Relaxed surfaces of LaVO4 (I41/amd)

Miller indices refer to the conventional cell with roughly a = 7.5 Å, c = 6.6 Å. A slab's termination, or an adsorbate's site, needn't be the most stable one. Unless it was free, the lattice is the bulk crystal's, which may come from another functional.

A (100) slab with H2O added as an adsorbate (H2La4O17V4), relaxed in r2SCAN with the first 10 atoms held:
27
Lattice="6.5431 0 0 0 7.468 0 0 0 22.0164" pbc="T T F"
O 0.281 1.867 6.652
O 6.26 5.602 6.652
O 4.591 0.546 7.806
O 4.591 3.189 7.805
O 1.95 4.28 7.806
O 1.949 6.923 7.806
V 5.71 1.867 7.876
V 0.831 5.602 7.876
La 2.402 1.868 7.953
La 4.139 5.601 7.953
O 0.254 1.869 9.245
O 6.288 5.599 9.241
O 3 1.865 10.28
O 3.529 5.604 10.294
La 0.845 1.867 11.554
V 2.422 5.602 11.64
La 5.683 5.601 11.589
O 5.205 0.55 11.713
V 4.081 1.865 11.651
O 5.195 3.185 11.716
O 1.318 4.277 11.682
O 1.31 6.924 11.679
O 2.964 1.862 12.881
O 3.48 5.605 12.924
O 5.759 5.59 14.207
H 4.789 5.592 14.3
H 6.164 5.586 15.075

A (100) slab with H2O added as an adsorbate (H2La4O17V4), relaxed in r2SCAN with the first 10 atoms held:
27
Lattice="6.5431 0 0 0 7.468 0 0 0 22.0164" pbc="T T F"
O 0.281 1.867 6.652
O 6.26 5.602 6.652
O 4.591 0.546 7.806
O 4.591 3.189 7.805
O 1.95 4.28 7.806
O 1.949 6.923 7.806
V 5.71 1.867 7.876
V 0.831 5.602 7.876
La 2.402 1.868 7.953
La 4.139 5.601 7.953
O 0.253 1.866 9.246
O 6.287 5.603 9.239
O 3.005 1.853 10.282
O 3.527 5.607 10.294
La 0.845 1.862 11.556
V 2.417 5.596 11.637
La 5.68 5.593 11.59
O 5.203 0.543 11.742
V 4.081 1.86 11.657
O 5.198 3.178 11.715
O 1.314 4.27 11.66
O 1.307 6.919 11.696
O 2.959 1.867 12.882
O 3.473 5.585 12.921
O 5.753 5.576 14.239
H 4.778 5.65 14.243
H 6.094 6.237 14.845
